Relaxed structures from a DFT study of the aqueous equilibrium [Pt(H2O)4]²⁺ + C2H7NO ⇌ [Pt(C2H7NO)(H2O)2]²⁺ + 2 H2O; ligand, in any protonation state: ethanolamine

They can include metastable forms and fragments. Learned potentials proposed many of the starting structures.

A dissolved species (2 C, 13 H, 1 N, 4 O and 1 Pt atoms, charge +2, singlet), relaxed in B3LYP-D4 in a continuum of water:
21
pbc="F F F"
Pt -0.364 0.48 -1.043
N 0.886 -0.902 -0.23
C 0.493 -1.568 1.048
C 0.013 -0.594 2.113
O 0.873 0.543 2.271
H 1.799 -0.45 -0.1
H 1.048 -1.632 -0.934
H 1.372 -2.129 1.402
H -0.313 -2.283 0.832
H -0.97 -0.18 1.845
H -0.088 -1.134 3.067
O 0.445 1.939 0.129
O -1.669 1.881 -1.885
O -1.207 -1.004 -2.186
H 1.76 0.27 2.558
H 0.729 1.537 1.014
H 1.24 2.329 -0.278
H -1.681 2.725 -1.397
H -1.433 2.111 -2.803
H -0.777 -1.087 -3.057
H -2.154 -0.854 -2.367

A dissolved species (2 C, 11 H, 1 N, 3 O and 1 Pt atoms, charge +2, singlet), relaxed in B3LYP-D4 in a continuum of water:
18
pbc="F F F"
Pt -0.496 -0.677 0.296
N 1.419 -0.018 0.322
C 1.626 0.914 -0.827
C 0.415 1.806 -0.94
O -0.743 0.901 -0.975
H 2.09 -0.793 0.277
H 1.594 0.467 1.212
H 1.749 0.306 -1.733
H 2.534 1.514 -0.669
H 0.416 2.389 -1.869
H 0.307 2.468 -0.068
O -0.084 -2.27 1.517
O -2.482 -1.324 0.226
H -1.575 1.395 -0.854
H -0.736 -2.992 1.428
H -0.083 -2.024 2.461
H -3.057 -0.842 0.848
H -2.893 -1.22 -0.652

A dissolved species (2 C, 13 H, 1 N, 4 O and 1 Pt atoms, charge +2, singlet), relaxed in B3LYP-D4 in a continuum of water:
21
pbc="F F F"
Pt 0.562 -1.031 -0.434
N -0.562 0.556 -1.022
C -0.467 1.831 -0.249
C -0.553 1.631 1.252
O -1.698 0.818 1.563
H -1.543 0.249 -1.034
H -0.338 0.761 -2.003
H 0.496 2.304 -0.486
H -1.278 2.485 -0.603
H 0.359 1.142 1.633
H -0.648 2.617 1.731
O 1.725 -2.654 0.192
O -0.874 -1.56 0.913
O 2.073 -0.549 -1.735
H -1.908 0.904 2.507
H 1.247 -3.261 0.787
H 2.05 -3.202 -0.545
H -1.328 -0.722 1.259
H -1.566 -2.111 0.503
H 2.458 0.33 -1.561
H 1.793 -0.541 -2.669

A dissolved species (2 C, 13 H, 1 N, 4 O and 1 Pt atoms, charge +2, singlet), relaxed in B3LYP-D4 in a continuum of water:
21
pbc="F F F"
Pt -0.824 -0.628 -0.689
N 1.165 -0.222 -0.799
C 1.69 1.003 -0.124
C 1.198 1.161 1.301
O 1.401 -0.07 2.017
H 1.67 -1.042 -0.439
H 1.416 -0.171 -1.793
H 1.373 1.878 -0.706
H 2.789 0.941 -0.152
H 1.763 1.974 1.78
H 0.126 1.42 1.317
O -1.066 0.273 -2.516
O -2.871 -1.051 -0.642
O -0.52 -1.558 1.099
H -3.075 -1.95 -0.325
H 0.21 -1.072 1.609
H -1.383 1.192 -2.434
H 1.344 0.098 2.971
H -1.318 -1.541 1.658
H -1.722 -0.188 -3.072
H -3.365 -0.445 -0.059

A dissolved species with 12 outer waters (2 C, 35 H, 1 N, 15 O and 1 Pt atoms, charge +2, singlet), relaxed in B3LYP-D4 in a continuum of water:
54
pbc="F F F"
Pt 0.42 -0.693 -0.535
N 2.378 -0.321 -0.134
C 2.945 0.523 -1.221
C 1.913 1.556 -1.608
O 0.679 0.831 -1.874
H 2.923 -1.201 -0.049
H 2.435 0.174 0.769
H 3.174 -0.13 -2.073
H 3.873 1.006 -0.883
H 2.198 2.099 -2.52
H 1.731 2.269 -0.79
O 0.302 -2.235 0.796
O -1.585 -1.031 -0.975
H -0.134 1.495 -1.936
H -0.64 -2.451 1.086
H 0.796 -2.013 1.644
H -2.155 -0.681 -0.229
H -1.902 -0.608 -1.823
O 0.101 -0.355 -4.383
H 0.506 0.046 -3.585
H 0.372 0.218 -5.117
O -2.341 0.086 -3.272
H -1.553 -0.104 -3.844
H -3.116 -0.266 -3.735
O 1.983 1.06 2.547
H 1.084 1.429 2.402
H 2.412 1.631 3.201
O -2.106 -2.772 1.718
H -2.593 -3.413 1.177
H -2.578 -1.918 1.593
O -2.894 -0.185 1.192
H -2.174 0.37 1.566
H -3.625 0.444 1
O 1.628 -1.58 2.98
H 1.767 -0.597 2.928
H 1.129 -1.737 3.796
O -0.638 1.45 1.725
H -0.275 0.915 0.986
H -1.102 2.195 1.278
O -4.674 1.858 0.596
H -5.211 1.789 -0.21
H -5.29 2.147 1.288
O -1.284 2.362 -2.13
H -1.672 2.654 -1.267
H -1.916 1.725 -2.526
O 4.063 -2.842 2.708
H 3.189 -2.428 2.903
H 4.036 -3.71 3.138
O -2.257 3.175 0.289
H -2.34 4.136 0.388
H -3.164 2.809 0.417
O 3.891 -2.778 -0.026
H 3.979 -2.901 0.952
H 3.315 -3.501 -0.318

A dissolved species with 12 outer waters (2 C, 37 H, 1 N, 16 O and 1 Pt atoms, charge +2, singlet), relaxed in B3LYP-D4 in a continuum of water:
57
pbc="F F F"
Pt 0.873 0.073 0.755
N -0.434 1.583 0.365
C -0.728 2.631 1.381
C -1.099 2.06 2.735
O -2.103 1.048 2.577
H -1.313 1.126 0.103
H -0.133 2.056 -0.493
H 0.16 3.267 1.49
H -1.551 3.245 0.983
H -0.211 1.621 3.224
H -1.475 2.876 3.371
O 2.221 -1.486 1.052
O -0.623 -0.951 1.739
O 2.341 0.984 -0.331
H -2.561 0.895 3.446
H 1.881 -2.114 1.747
H 2.279 -2.002 0.189
H -1.249 -0.291 2.173
H -1.187 -1.368 1.015
H 2.317 1.988 -0.298
H 2.096 0.765 -1.288
O -3.332 0.687 4.944
H -4.292 0.57 4.859
H -3.029 -0.11 5.408
O -3.553 0.617 0.032
H -3.278 0.929 0.917
H -3.292 1.319 -0.61
O -0.188 -1.737 -2.213
H -0.92 -1.695 -1.55
H -0.571 -2.149 -3.002
O 3.537 -1.342 -3.37
H 3.208 -1.884 -2.613
H 4.416 -1.035 -3.1
O 0.135 2.795 -2.435
H 0.622 1.99 -2.728
H 0.103 3.375 -3.212
O -2.699 2.422 -1.919
H -1.742 2.516 -2.113
H -3.01 3.328 -1.773
O -2.14 -1.655 -0.277
H -2.719 -0.843 -0.234
H -2.736 -2.419 -0.235
O 1 -2.874 2.991
H 0.762 -3.796 2.808
H 0.206 -2.351 2.756
O 1.493 0.394 -2.75
H 0.823 -0.309 -2.566
H 2.257 -0.096 -3.137
O 2.085 3.614 -0.55
H 1.437 3.528 -1.285
H 2.86 4.049 -0.938
O 2.25 -2.666 -1.303
H 1.341 -2.459 -1.626
H 2.327 -3.65 -1.276
O 2.608 -5.386 -1.165
H 1.938 -5.852 -0.641
H 2.592 -5.828 -2.029
